Relaxed structures from a DFT study of C2 adsorbed on Si-terminated HfSi(210) (axes b < c < a)

They can include metastable forms and reference structures, such as a clean host or a free molecule. Learned potentials proposed many of the starting structures, and made any amorphous part.

A slab (C2Hf24Si24), relaxed in rev-vdW-DF2 with the first 20 atoms held:
50
Lattice="11.48 0 0 -4.7718 9.3161 0 0 0 20" pbc="T T F"
Si 0.788 1.233 6
Si 4.815 4.577 6
Si -1.598 5.891 6
Si 2.429 9.235 6
Hf 9.566 1.217 6.156
Hf 3.223 2.393 6.156
Hf 7.18 5.875 6.156
Hf 0.837 7.051 6.156
Hf 6.514 2.595 6.669
Hf 0.172 3.771 6.669
Hf 4.129 7.253 6.669
Hf -2.214 8.428 6.669
Si 4.923 0.411 6.825
Si 8.95 3.754 6.825
Si 2.537 5.069 6.825
Si 6.564 8.412 6.825
Si 2.329 3.303 8.543
Si 7.395 4.618 8.543
Si -0.057 7.961 8.543
Si 5.009 9.276 8.543
Hf 0.737 1.111 8.744
Hf 4.694 4.624 8.775
Hf -1.643 5.767 8.757
Hf 2.303 9.266 8.763
Hf 4.011 1.315 9.211
Hf 9.184 2.478 9.244
Hf 1.644 6.001 9.241
Hf 6.789 7.143 9.239
Si 0.075 3.76 9.341
Si -2.315 8.409 9.339
Si 6.456 2.509 9.369
Si 4.079 7.183 9.4
Hf 2.197 3.325 11.171
Si 4.819 3.272 11.193
Hf 7.388 4.544 11.218
Hf -0.138 8.008 11.18
Hf 4.989 9.213 11.189
Si -0.137 2.077 11.337
Si -2.52 6.75 11.34
Si 2.579 7.981 11.375
Hf 1.583 0.096 11.605
Hf -0.779 4.753 11.632
Hf 6.741 1.295 11.709
Hf 4.417 5.854 11.758
Si 3.937 1.168 12.05
Si 6.686 7.289 12.007
Si 9.127 2.536 12.06
Si 1.618 5.861 12.069
C 6.205 3.141 12.732
C 5.589 4.317 12.771

A slab (C2Hf24Si24), relaxed in rev-vdW-DF2 with the first 20 atoms held:
50
Lattice="11.48 0 0 -4.7718 9.3161 0 0 0 20" pbc="T T F"
Si 0.788 1.233 6
Si 4.815 4.577 6
Si -1.598 5.891 6
Si 2.429 9.235 6
Hf 9.566 1.217 6.156
Hf 3.223 2.393 6.156
Hf 7.18 5.875 6.156
Hf 0.837 7.051 6.156
Hf 6.514 2.595 6.669
Hf 0.172 3.771 6.669
Hf 4.129 7.253 6.669
Hf -2.214 8.428 6.669
Si 4.923 0.411 6.825
Si 8.95 3.754 6.825
Si 2.537 5.069 6.825
Si 6.564 8.412 6.825
Si 2.329 3.303 8.543
Si 7.395 4.618 8.543
Si -0.057 7.961 8.543
Si 5.009 9.276 8.543
Hf 0.739 1.114 8.748
Hf 4.685 4.621 8.741
Hf -1.647 5.764 8.774
Hf 2.302 9.28 8.764
Hf 4.029 1.336 9.226
Hf 1.642 5.999 9.184
Si 6.446 2.532 9.347
Hf 9.175 2.49 9.259
Hf 6.787 7.134 9.257
Si -2.32 8.414 9.341
Si 0.069 3.767 9.382
Si 4.074 7.18 9.397
Hf 2.212 3.381 11.212
Hf 7.392 4.529 11.196
Hf -0.165 8.099 11.165
Hf 5.019 9.197 11.196
Si -0.152 2.049 11.292
Si 4.961 3.328 11.255
Si -2.499 6.725 11.397
Si 2.613 8.133 11.356
Hf 1.602 0.083 11.624
Hf 6.733 1.316 11.648
Hf -0.68 4.716 11.782
Hf 4.25 5.856 11.778
Si 1.508 6.148 11.819
Si 3.978 1.249 12.054
Si 9.067 2.543 12.087
Si 6.655 7.179 12.065
C 1.259 4.619 12.987
C 2.578 4.959 12.964
